Relaxed structures from a DFT study of a Si dangling bond (backed by three Si, a centre of the Pb family) near the interface of SiO2 on Si(001) (model 4)

They can include metastable forms and reference structures, such as a clean host or a free molecule. Learned potentials proposed many of the starting structures, and made any amorphous part.

A reaction's end (H7O109Si165, net moment 1 μB), relaxed in r2SCAN:
281
Lattice="11.5491 0 0 0 11.5491 0 0.6552 -0.0234 34.7783" pbc="T T T"
Si 10.478 -0.001 0.225
O 7.739 7.332 0.248
Si 6.153 11.202 0.354
O 9.904 1.488 0.517
Si 6.186 7.713 0.537
Si 1.311 3.941 0.784
Si 1.294 11.537 0.771
O 6.226 1.191 0.887
Si 10.468 4.19 0.914
Si 1.467 7.682 1.048
O 5.523 6.336 1.079
Si 10.622 7.701 1.053
O 9.681 10.746 1.389
O 5.883 3.76 1.655
Si 1.848 1.938 2.01
Si 9.8 2.255 1.999
Si 5.977 9.54 2.015
Si 5.955 2.187 2.16
Si 1.965 5.71 2.222
Si 1.916 9.681 2.155
Si 5.825 5.284 2.286
Si 9.924 5.898 2.34
Si 9.856 9.435 2.36
Si 3.889 1.867 3.324
Si 3.979 9.583 3.345
Si 7.905 1.934 3.437
Si 11.609 1.905 3.52
Si 7.852 5.708 3.474
Si 7.816 9.494 3.51
Si 3.901 5.615 3.572
Si 0.175 9.614 3.729
Si 0.189 5.733 3.751
Si 3.971 11.505 4.747
Si 3.953 7.652 4.782
Si 7.861 11.507 4.781
Si 3.897 3.688 4.878
Si 7.879 3.801 4.875
Si 7.784 7.601 4.886
Si 0.125 0.028 4.957
Si 0.115 3.758 4.977
Si 0.165 7.67 5.033
Si 5.904 11.522 6.136
Si 5.887 3.768 6.176
Si 5.847 7.637 6.205
Si 2.098 11.518 6.229
Si 2.044 3.733 6.308
Si 9.738 3.79 6.302
Si 9.716 7.638 6.261
Si 2.116 7.654 6.287
Si 9.72 11.508 6.251
Si 5.879 9.59 7.535
Si 5.903 1.864 7.567
Si 9.724 1.861 7.639
Si 2.076 5.701 7.612
Si 5.865 5.699 7.554
Si 9.738 5.724 7.625
Si 2.073 9.59 7.607
Si 9.724 9.568 7.598
Si 2.074 1.837 7.666
Si 7.789 5.719 8.934
Si 7.79 9.563 8.931
Si 11.668 9.556 8.946
Si 11.665 1.843 8.984
Si 4.011 1.872 8.989
Si 7.798 1.869 8.977
Si 3.986 5.695 8.974
Si 11.68 5.713 8.954
Si 3.987 9.58 8.963
Si 7.805 3.817 10.317
Si 11.671 3.793 10.325
Si 3.991 7.632 10.316
Si 7.801 7.636 10.303
Si 11.68 7.626 10.316
Si 3.975 11.492 10.332
Si 7.793 11.47 10.3
Si 11.642 11.465 10.328
Si 3.994 3.796 10.363
Si 2.04 3.793 11.698
Si 5.922 3.814 11.721
Si 9.733 3.825 11.678
Si 2.061 7.608 11.676
Si 5.904 7.615 11.7
Si 9.739 7.634 11.66
Si 2.025 11.488 11.669
Si 5.896 11.454 11.677
Si 9.704 11.475 11.673
Si 5.903 1.84 12.989
Si 1.977 1.863 13.04
Si 9.663 1.88 12.994
Si 2.064 9.546 12.997
Si 5.906 9.536 13.048
Si 9.736 9.546 13.031
Si 2.066 5.703 13.095
Si 5.939 5.723 13.125
Si 9.752 5.741 13.075
Si 3.972 1.793 14.285
Si 11.698 9.598 14.34
Si 7.778 1.858 14.41
Si 11.541 1.911 14.372
Si 3.964 9.487 14.376
Si 7.828 9.525 14.413
Si 4 5.67 14.474
Si 7.872 5.743 14.514
Si 11.672 5.788 14.46
Si 3.963 3.643 15.706
Si 4.007 11.431 15.658
Si 7.882 11.465 15.726
Si 11.668 11.524 15.686
Si 7.915 3.755 15.793
Si 11.555 3.833 15.768
Si 3.976 7.613 15.815
Si 11.697 7.761 15.799
Si 7.861 7.684 15.9
Si 2.082 0.307 16.913
Si 1.993 3.4 16.892
Si 5.942 11.535 17
O 6.861 3.808 17.08
Si 9.803 11.285 17.081
Si 5.89 7.515 17.186
Si 2.054 7.729 17.182
Si 9.821 8.145 17.184
Si 5.452 3.054 17.419
H 8.875 4.893 17.352
O 2.015 1.856 17.46
O 5.825 1.49 17.592
O 9.8 9.732 17.647
Si 10.152 4.163 17.656
H 5.882 6.156 17.79
O 1.956 4.376 18.196
O 2.16 10.92 18.231
O 9.871 0.809 18.324
O 6.089 10.546 18.297
O 9.983 7.275 18.56
Si 1.994 5.932 18.651
Si 2.444 9.438 18.816
O 4.756 3.362 18.859
Si 5.586 9.107 18.87
Si 9.811 2.281 19.031
Si 10.643 5.91 19.197
O 4.006 9.25 19.202
O 3.363 6.109 19.485
O 0.662 6.168 19.561
O 8.382 2.419 19.782
O 10.973 2.461 20.159
O 1.643 9.469 20.23
O 6.346 8.761 20.268
Si 4.621 2.82 20.387
H 10.226 9.564 20.39
O 9.861 5.638 20.591
O 0.925 0.474 20.805
O 3.652 1.581 20.794
O 5.555 6.295 20.832
O 6.052 2.296 20.88
Si 4.051 5.716 20.881
Si 7.595 2.475 21.188
O 4.113 4.131 21.185
Si 11.715 1.762 21.413
Si 6.4 7.568 21.365
Si 1.416 10.586 21.391
O 7.924 7.129 21.585
Si 10.399 9.309 21.823
Si 9.383 6.509 21.872
O 7.802 3.887 21.96
O 3.129 6.374 22.023
O 10.417 7.715 22.143
O 8.099 1.329 22.217
O 1.044 2.864 22.225
O 2.787 10.964 22.17
Si 3.674 0.789 22.253
O 11.812 9.946 22.339
O 10.684 1.154 22.49
H 5.03 0.402 22.63
O 9.121 9.978 22.577
O 5.737 8.018 22.767
O 9.341 5.547 23.182
Si 9.324 1.429 23.288
O 3.086 1.805 23.389
Si 8.466 4.205 23.403
Si 1.958 2.953 23.582
Si 2.857 6.017 23.568
O 2.586 4.436 23.764
O 9.346 2.936 23.894
O 1.558 6.882 24.017
Si 8.739 10.309 24.11
Si 5.404 7.57 24.281
O 9.159 0.302 24.426
O 4.204 6.486 24.364
O 7.153 10.194 24.352
O 7.319 4.449 24.519
O 1.092 2.659 24.93
O 6.746 6.95 24.967
O 9.538 9.247 25.015
O 5.036 8.891 25.143
Si 0.918 7.081 25.48
Si 6.112 10.032 25.575
Si 7.23 5.579 25.663
O 11.172 6.121 25.716
O 11.963 8.598 25.808
O 5.205 2.437 25.93
O 5.295 11.39 25.87
H 5.457 3.313 26.242
Si 10.471 9.055 26.311
O 8.652 5.686 26.401
Si 0.955 2.322 26.502
O 2.109 6.584 26.46
Si 5.502 1.135 26.823
O 11.293 1.284 26.751
O 6.129 5.135 26.782
Si 10.062 6.261 26.9
O 6.987 9.567 26.876
O 2.307 1.615 27.021
O 10.396 10.412 27.144
O 9.901 7.842 27.232
O 7.018 1.071 27.378
O 0.707 3.636 27.412
Si 10.664 0.276 27.845
O 2.699 10.715 27.921
Si 2.588 6.612 27.993
O 4.54 1.04 28.145
Si 5.716 5.94 28.139
O 4.126 6.148 28.133
Si 2.951 0.75 28.21
O 10.579 5.469 28.212
O 6.563 7.316 28.233
O 4.86 9.252 28.225
Si 6.435 8.933 28.259
O 9.359 0.993 28.452
O 2.443 8.138 28.485
Si 11.917 4.646 28.626
Si 7.829 1.37 28.732
Si 3.344 9.451 28.686
O 1.63 5.644 28.854
O 7.62 2.936 29.098
O 11.636 11.474 29.082
O 6.157 5.097 29.43
O 7.216 9.546 29.531
O 2.301 1.113 29.668
O 7.275 0.551 30.004
O 11.659 3.907 30.029
Si 6.721 3.768 30.144
Si 0.941 0.469 30.331
O 3.416 9.747 30.256
O 5.433 2.954 30.71
H 7.056 6.874 30.743
Si 7.299 10.654 30.72
O 11.586 1.546 31.117
Si 11.643 3.127 31.439
O 7.64 4.223 31.397
O 1.308 10.809 31.351
O 6.86 7.476 31.465
Si 2.523 9.768 31.585
O 8.661 10.582 31.605
O 6.018 10.55 31.698
O 1.99 8.289 31.997
Si 4.982 2.61 32.235
O 4.331 7.093 32.222
O 4.484 1.09 32.327
O 1.42 3.3 32.327
O 10.415 3.637 32.349
Si 5.885 7.007 32.66
O 3.575 10.231 32.717
Si 4.915 11.127 32.724
O 3.885 3.663 32.759
O 2.164 5.723 32.791
Si 2.843 7.188 32.844
Si 7.161 4.201 32.959
O 9.512 8.717 33.148
Si 9.195 10.302 33.111
O 6.283 2.857 33.179
Si 2.428 4.171 33.229
O 6.232 5.506 33.161
O 10.028 6.106 33.263
O 10.585 11.058 33.533
Si 9.988 4.507 33.655
O 8.423 4.16 33.945
O 6.119 8.035 33.897
Si 9.752 7.46 34.132
O 8.068 10.788 34.178
O 5.459 11.102 34.236
H 2.715 0.028 34.295
O 2.901 7.666 34.381

A reaction's end (H7O109Si165, net moment 1 μB), relaxed in HSE06:
281
Lattice="11.5491 0 0 0 11.5491 0 0.6552 -0.0234 34.7783" pbc="T T T"
Si 10.499 0.014 0.247
O 7.785 7.358 0.286
Si 6.17 11.211 0.372
O 9.939 1.501 0.555
Si 6.229 7.722 0.569
Si 1.315 0.001 0.803
Si 1.326 3.954 0.81
O 6.23 1.193 0.917
Si 10.489 4.203 0.948
O 5.573 6.345 1.11
Si 1.489 7.699 1.085
Si 10.651 7.712 1.097
O 9.712 10.748 1.402
O 5.916 3.772 1.693
Si 1.871 1.955 2.033
Si 9.833 2.268 2.032
Si 6.005 9.553 2.037
Si 5.978 2.198 2.186
Si 1.99 5.724 2.243
Si 1.94 9.699 2.187
Si 5.859 5.295 2.316
Si 9.953 5.911 2.373
Si 9.887 9.454 2.39
Si 3.912 1.888 3.344
Si 4.007 9.603 3.365
Si 0.093 1.926 3.547
Si 7.933 1.95 3.457
Si 7.883 5.725 3.501
Si 7.845 9.516 3.531
Si 3.928 5.636 3.587
Si 0.222 5.754 3.776
Si 0.204 9.636 3.758
Si 3.983 7.673 4.798
Si 4.002 11.526 4.762
Si 7.894 11.527 4.799
Si 3.928 3.711 4.889
Si 7.912 3.819 4.891
Si 7.816 7.622 4.902
Si 0.16 0.051 4.981
Si 0.149 3.781 4.996
Si 0.201 7.693 5.057
Si 5.936 -0.003 6.146
Si 5.918 3.792 6.181
Si 5.879 7.66 6.215
Si 2.136 11.542 6.246
Si 2.08 3.761 6.317
Si 9.77 3.814 6.312
Si 2.154 7.684 6.31
Si 9.748 7.661 6.273
Si 9.753 11.533 6.265
Si 5.916 9.614 7.54
Si 5.938 1.892 7.568
Si 9.757 1.889 7.644
Si 2.115 5.724 7.622
Si 5.9 5.721 7.556
Si 9.772 5.747 7.633
Si 2.119 9.623 7.632
Si 9.76 9.592 7.606
Si 2.112 1.868 7.668
Si 7.822 5.742 8.934
Si 7.825 9.589 8.933
Si 4.049 1.906 8.985
Si 7.83 1.9 8.976
Si 11.702 1.882 8.975
Si 0.168 5.737 8.955
Si 4.028 5.72 8.979
Si 4.043 9.616 8.984
Si 11.701 9.586 8.951
Si 4.038 -0.006 10.341
Si 7.841 3.844 10.316
Si 11.708 3.821 10.326
Si 11.719 7.65 10.311
Si 4.035 7.654 10.319
Si 7.835 7.659 10.296
Si 7.83 11.502 10.293
Si 11.678 11.51 10.311
Si 4.039 3.821 10.364
Si 9.774 7.653 11.642
Si 2.067 11.512 11.632
Si 2.084 3.818 11.686
Si 5.965 3.841 11.727
Si 9.767 3.853 11.674
Si 2.099 7.632 11.667
Si 5.947 7.643 11.699
Si 5.96 11.532 11.7
Si 9.741 11.533 11.652
Si 2.043 1.87 12.996
Si 9.694 1.923 13.009
Si 2.095 9.582 12.967
Si 5.92 9.586 13.013
Si 9.788 9.59 12.962
Si 6.018 1.911 13.06
Si 2.102 5.726 13.08
Si 5.975 5.746 13.121
Si 9.779 5.765 13.068
Si 4.027 1.796 14.253
Si 11.614 1.901 14.311
Si 7.872 9.622 14.297
Si 11.724 9.605 14.299
Si 11.704 5.776 14.435
Si 3.985 9.523 14.352
Si 4.034 5.691 14.459
Si 7.902 5.771 14.518
Si 7.886 1.99 14.551
Si 3.976 3.643 15.648
Si 11.697 11.525 15.641
Si 11.6 3.792 15.712
Si 7.873 7.792 15.742
Si 11.718 7.759 15.748
Si 4.059 11.457 15.653
Si 7.935 11.48 15.707
Si 3.983 7.649 15.785
Si 7.984 3.941 16.055
Si 2.017 3.373 16.834
Si 2.105 0.299 16.864
Si 6.005 0.037 16.993
Si 5.944 7.848 17.02
Si 9.785 8.151 17.045
Si 9.847 11.256 17.055
O 6.761 4.048 17.177
Si 2.052 7.722 17.153
O 6.054 1.604 17.402
O 2.03 1.841 17.41
Si 5.444 3.098 17.379
Si 9.936 3.945 17.392
O 9.85 9.7 17.593
H 5.071 5.766 17.753
H 4.453 5.389 17.949
O 2.018 4.361 18.118
O 2.149 10.904 18.174
O 9.901 0.711 18.346
O 9.706 7.191 18.358
O 6.06 10.739 18.403
Si 1.82 5.894 18.573
O 4.623 3.162 18.78
Si 2.442 9.433 18.769
Si 10.302 5.782 18.914
Si 5.6 9.243 18.855
Si 9.837 2.211 18.985
O 4.009 9.26 19.129
O 11.884 5.989 19.206
O 2.994 6.141 19.635
O 8.434 2.362 19.788
O 11.031 2.459 20.071
O 1.654 9.457 20.184
Si 4.573 2.763 20.347
O 6.313 8.818 20.254
H 10.138 9.633 20.309
O 9.614 5.538 20.36
O 5.379 6.391 20.654
O 0.912 0.442 20.794
O 3.608 1.563 20.849
O 6.028 2.238 20.757
Si 3.928 5.716 20.861
Si 7.555 2.412 21.136
O 4.121 4.13 21.081
Si 6.293 7.566 21.289
Si 11.7 1.746 21.361
Si 1.385 10.544 21.362
O 7.791 7.046 21.49
Si 9.266 6.432 21.67
Si 10.339 9.253 21.71
O 7.695 3.819 21.928
O 10.325 7.633 21.861
O 3.142 6.318 22.112
O 8.015 1.271 22.189
O 1.007 2.818 22.239
O 11.761 9.855 22.248
O 2.733 10.92 22.181
Si 3.619 0.744 22.287
O 10.602 1.137 22.363
O 9.1 9.864 22.565
H 4.977 0.358 22.661
O 5.667 7.944 22.73
O 9.317 5.488 22.995
Si 9.275 1.392 23.211
Si 8.434 4.172 23.322
O 3.021 1.742 23.429
Si 1.911 2.905 23.604
Si 2.863 5.954 23.64
O 9.31 2.9 23.807
O 2.577 4.371 23.797
O 1.562 6.827 24.06
Si 8.757 10.259 24.087
O 9.17 0.262 24.349
Si 5.393 7.535 24.267
O 4.206 6.442 24.428
O 7.177 10.147 24.36
O 7.358 4.456 24.493
O 1.035 2.635 24.948
O 6.755 6.936 24.928
O 9.573 9.244 25.025
O 5.049 8.868 25.119
Si 0.92 7.053 25.513
Si 7.244 5.577 25.64
Si 6.125 9.998 25.571
O 11.167 6.106 25.733
O 11.98 8.573 25.828
O 5.204 2.408 25.907
O 5.322 11.364 25.857
H 5.452 3.284 26.214
Si 10.492 9.04 26.325
O 8.65 5.694 26.402
Si 0.919 2.301 26.521
O 2.102 6.556 26.497
Si 5.494 1.113 26.808
O 11.247 1.285 26.786
O 6.137 5.135 26.753
Si 10.06 6.252 26.914
O 6.978 9.541 26.887
O 2.262 1.568 27.018
O 9.913 7.832 27.244
O 10.432 10.388 27.168
O 6.995 1.08 27.398
O 0.705 3.617 27.434
Si 10.651 0.255 27.873
O 2.688 10.678 27.936
Si 2.599 6.577 28.021
O 4.512 1.019 28.11
Si 5.724 5.914 28.124
O 4.131 6.096 28.138
Si 2.931 0.717 28.201
O 10.58 5.457 28.221
O 6.548 7.3 28.236
O 4.863 9.246 28.249
Si 6.433 8.914 28.274
O 9.326 0.93 28.469
O 2.47 8.1 28.519
Si 11.914 4.632 28.642
Si 3.347 9.428 28.709
Si 7.811 1.341 28.753
O 1.632 5.617 28.878
O 7.642 2.902 29.144
O 11.62 11.484 29.116
O 6.185 5.066 29.399
O 7.219 9.518 29.547
O 2.303 1.09 29.664
O 7.254 0.514 30.016
O 11.648 3.901 30.044
Si 6.739 3.763 30.156
Si 0.948 0.468 30.349
O 3.415 9.736 30.273
O 5.445 2.974 30.737
Si 7.302 10.624 30.738
H 7.099 6.856 30.793
O 11.627 1.558 31.153
O 7.652 4.249 31.4
O 1.313 10.805 31.363
Si 11.67 3.14 31.462
O 6.885 7.472 31.495
Si 2.533 9.774 31.605
O 8.662 10.57 31.629
O 6.025 10.524 31.718
O 2.013 8.297 32.033
O 4.535 1.095 32.344
Si 5.014 2.618 32.262
O 1.454 3.337 32.328
O 4.361 7.124 32.269
O 10.455 3.654 32.383
Si 5.914 7.016 32.694
O 3.579 10.263 32.729
Si 4.937 11.128 32.741
O 3.911 3.646 32.814
O 2.217 5.734 32.83
Si 2.872 7.206 32.884
Si 7.189 4.219 32.964
Si 9.213 10.317 33.134
O 6.324 2.87 33.188
O 6.25 5.511 33.181
O 9.552 8.739 33.187
Si 2.458 4.179 33.256
O 10.072 6.127 33.301
O 10.594 11.088 33.555
Si 10.02 4.529 33.681
O 8.452 4.186 33.945
O 6.164 8.035 33.931
Si 9.793 7.481 34.167
O 8.087 10.803 34.2
H 2.745 0.028 34.334
O 5.482 11.099 34.251
O 2.91 7.689 34.416

A reaction's end (H7O109Si165, net moment 1 μB), relaxed in HSE06:
281
Lattice="11.5491 0 0 0 11.5491 0 0.6552 -0.0234 34.7783" pbc="T T T"
Si 10.496 0.019 0.246
O 7.781 7.359 0.288
Si 6.166 11.216 0.371
O 9.936 1.506 0.555
Si 6.226 7.725 0.569
Si 1.312 0.006 0.802
Si 1.324 3.96 0.811
O 6.222 1.198 0.918
Si 10.486 4.209 0.947
O 5.568 6.35 1.112
Si 1.485 7.704 1.086
Si 10.647 7.716 1.098
O 9.709 10.752 1.401
O 5.912 3.778 1.695
Si 1.868 1.961 2.034
Si 9.83 2.274 2.031
Si 6.001 9.558 2.036
Si 5.973 2.204 2.186
Si 1.986 5.729 2.246
Si 1.937 9.705 2.187
Si 5.855 5.301 2.319
Si 9.95 5.915 2.375
Si 9.883 9.459 2.39
Si 3.908 1.894 3.345
Si 4.004 9.608 3.365
Si 0.09 1.933 3.547
Si 7.929 1.957 3.456
Si 7.88 5.731 3.505
Si 7.841 9.522 3.53
Si 3.924 5.642 3.591
Si 0.218 5.761 3.779
Si 0.201 9.643 3.757
Si 3.979 7.681 4.801
Si 3.997 11.531 4.763
Si 7.889 11.534 4.797
Si 3.922 3.716 4.893
Si 7.908 3.823 4.894
Si 7.813 7.631 4.906
Si 0.157 0.058 4.98
Si 0.145 3.786 4.999
Si 0.197 7.701 5.06
Si 5.932 0.004 6.146
Si 2.131 0 6.248
Si 5.915 3.797 6.184
Si 5.875 7.669 6.218
Si 2.075 3.766 6.323
Si 9.767 3.819 6.317
Si 2.151 7.693 6.314
Si 9.745 7.674 6.28
Si 9.748 11.541 6.261
Si 5.911 9.624 7.543
Si 5.934 1.896 7.571
Si 9.753 1.89 7.646
Si 2.11 5.733 7.623
Si 5.896 5.728 7.556
Si 9.769 5.756 7.633
Si 2.115 9.632 7.638
Si 9.755 9.61 7.612
Si 2.106 1.872 7.674
Si 7.818 5.752 8.933
Si 7.818 9.605 8.938
Si 4.044 1.911 8.989
Si 7.827 1.903 8.977
Si 11.695 1.879 8.982
Si 4.024 5.729 8.979
Si 11.713 5.747 8.957
Si 4.04 9.63 8.99
Si 11.698 9.604 8.958
Si 7.84 3.849 10.31
Si 11.699 3.824 10.319
Si 4.031 7.665 10.318
Si 7.832 7.671 10.293
Si 11.706 7.666 10.309
Si 7.82 11.514 10.308
Si 11.683 11.517 10.339
Si 4.036 0.006 10.355
Si 4.035 3.829 10.362
Si 9.764 7.654 11.649
Si 5.949 0.007 11.725
Si 2.075 3.824 11.674
Si 5.966 3.855 11.717
Si 9.762 3.856 11.672
Si 2.088 7.657 11.655
Si 5.947 7.662 11.694
Si 2.08 11.528 11.668
Si 9.733 11.523 11.666
Si 2.055 1.906 13.028
Si 9.699 1.922 13
Si 2.068 5.741 13.04
Si 2.101 9.584 12.99
Si 5.916 9.598 13.02
Si 9.771 9.578 12.986
Si 6.019 1.95 13.083
Si 5.983 5.759 13.104
Si 9.767 5.762 13.074
Si 4.041 1.857 14.303
Si 11.61 1.9 14.312
Si 7.852 9.613 14.328
Si 11.718 9.591 14.306
Si 4.007 5.727 14.373
Si 11.696 5.775 14.432
Si 3.996 9.53 14.376
Si 7.905 2.006 14.548
Si 7.893 5.778 14.531
Si 11.692 11.518 15.634
Si 11.594 3.786 15.707
Si 4.066 11.484 15.654
Si 7.938 11.499 15.7
Si 3.965 3.824 15.816
Si 3.984 7.623 15.78
Si 11.708 7.747 15.759
Si 7.835 7.783 15.779
Si 8.004 3.936 16.066
Si 2.1 0.273 16.857
Si 1.974 3.351 16.883
H 4.262 4.946 16.904
Si 6.013 0.013 16.99
Si 5.916 7.581 17.127
Si 2.053 7.668 17.148
Si 9.773 8.146 17.055
Si 9.844 11.257 17.053
O 6.78 3.966 17.187
O 2.011 1.806 17.416
Si 5.462 3.038 17.432
Si 9.959 3.966 17.409
O 6.033 1.534 17.544
O 9.841 9.701 17.587
H 6.001 6.237 17.749
O 2.135 10.85 18.145
O 1.862 4.277 18.208
O 9.901 0.718 18.338
O 6.096 10.591 18.302
O 9.722 7.198 18.38
Si 1.835 5.846 18.586
O 4.635 3.21 18.819
Si 5.593 9.14 18.835
Si 2.44 9.392 18.765
Si 10.346 5.804 18.945
Si 9.842 2.215 18.985
O 4.007 9.245 19.132
O 0.372 6.053 19.265
O 3.105 6.056 19.547
O 8.436 2.367 19.782
O 11.029 2.446 20.079
O 6.315 8.772 20.245
O 1.655 9.438 20.183
H 10.143 9.602 20.314
Si 4.584 2.752 20.372
O 9.64 5.538 20.378
O 5.412 6.341 20.699
O 0.918 0.427 20.783
O 3.619 1.54 20.848
O 6.04 2.216 20.768
Si 3.952 5.678 20.852
Si 7.568 2.403 21.138
O 4.132 4.099 21.139
Si 6.31 7.542 21.303
Si 11.708 1.728 21.36
Si 1.389 10.53 21.356
O 7.811 7.037 21.519
Si 9.286 6.421 21.694
Si 10.346 9.239 21.718
O 7.706 3.806 21.936
O 10.341 7.622 21.893
O 3.101 6.304 22.055
O 8.04 1.257 22.18
O 1.017 2.805 22.228
O 11.767 9.849 22.249
O 2.735 10.907 22.18
Si 3.624 0.728 22.289
O 10.624 1.119 22.377
O 9.105 9.856 22.565
H 4.98 0.34 22.669
O 5.674 7.957 22.728
O 9.333 5.469 23.012
Si 9.29 1.375 23.214
Si 8.444 4.155 23.332
O 3.027 1.735 23.426
Si 1.918 2.9 23.593
Si 2.846 5.954 23.595
O 9.319 2.881 23.814
O 2.572 4.371 23.776
O 1.551 6.825 24.035
Si 8.755 10.247 24.087
Si 5.387 7.531 24.256
O 9.171 0.248 24.352
O 4.192 6.443 24.378
O 7.174 10.136 24.356
O 7.366 4.438 24.501
O 1.043 2.634 24.939
O 6.741 6.919 24.919
O 9.567 9.231 25.026
O 5.045 8.857 25.122
Si 0.922 7.051 25.495
Si 7.244 5.568 25.637
Si 6.123 9.988 25.568
O 11.171 6.103 25.728
O 11.982 8.571 25.812
O 5.207 2.398 25.895
O 5.322 11.354 25.855
H 5.452 3.275 26.206
Si 10.497 9.036 26.32
O 8.65 5.702 26.397
Si 0.924 2.3 26.512
O 2.11 6.56 26.475
Si 5.497 1.106 26.802
O 11.252 1.283 26.776
O 6.141 5.127 26.754
Si 10.063 6.251 26.909
O 6.979 9.532 26.884
O 2.267 1.569 27.013
O 9.926 7.83 27.246
O 10.438 10.387 27.159
O 6.997 1.073 27.391
O 0.707 3.614 27.427
Si 10.654 0.255 27.863
O 2.691 10.68 27.931
Si 2.6 6.58 28.001
O 4.516 1.019 28.106
Si 5.724 5.911 28.121
O 4.131 6.097 28.125
Si 2.934 0.718 28.196
O 10.577 5.448 28.214
O 6.548 7.296 28.238
O 4.864 9.247 28.248
Si 6.433 8.911 28.273
O 9.33 0.933 28.458
O 2.47 8.101 28.502
Si 11.916 4.631 28.632
Si 7.813 1.34 28.745
Si 3.347 9.427 28.702
O 1.631 5.622 28.858
O 7.637 2.9 29.136
O 11.621 11.487 29.109
O 6.178 5.064 29.399
O 7.219 9.518 29.545
O 2.306 1.091 29.659
O 7.259 0.514 30.01
O 11.659 3.906 30.039
Si 6.737 3.76 30.152
Si 0.949 0.471 30.343
O 3.409 9.729 30.268
O 5.444 2.971 30.735
Si 7.301 10.625 30.735
H 7.089 6.867 30.787
O 11.629 1.562 31.146
O 7.651 4.246 31.395
O 1.312 10.807 31.357
Si 11.674 3.144 31.457
O 6.879 7.479 31.493
Si 2.53 9.774 31.6
O 8.66 10.572 31.628
O 6.022 10.53 31.712
O 2.01 8.298 32.033
O 4.53 1.099 32.346
Si 5.012 2.62 32.262
O 1.457 3.335 32.328
O 4.358 7.123 32.271
O 10.46 3.662 32.377
Si 5.912 7.018 32.694
O 3.577 10.264 32.723
Si 4.934 11.131 32.737
O 3.912 3.652 32.815
O 2.213 5.736 32.83
Si 2.868 7.208 32.884
Si 7.19 4.219 32.959
Si 9.21 10.322 33.135
O 6.323 2.872 33.186
O 6.254 5.513 33.177
O 9.548 8.743 33.19
Si 2.458 4.182 33.255
O 10.07 6.132 33.301
O 10.592 11.093 33.553
Si 10.021 4.533 33.676
O 8.454 4.185 33.939
O 6.162 8.037 33.93
Si 9.789 7.484 34.168
O 8.085 10.811 34.2
O 5.48 11.1 34.247
H 2.743 0.032 34.333
O 2.905 7.691 34.417
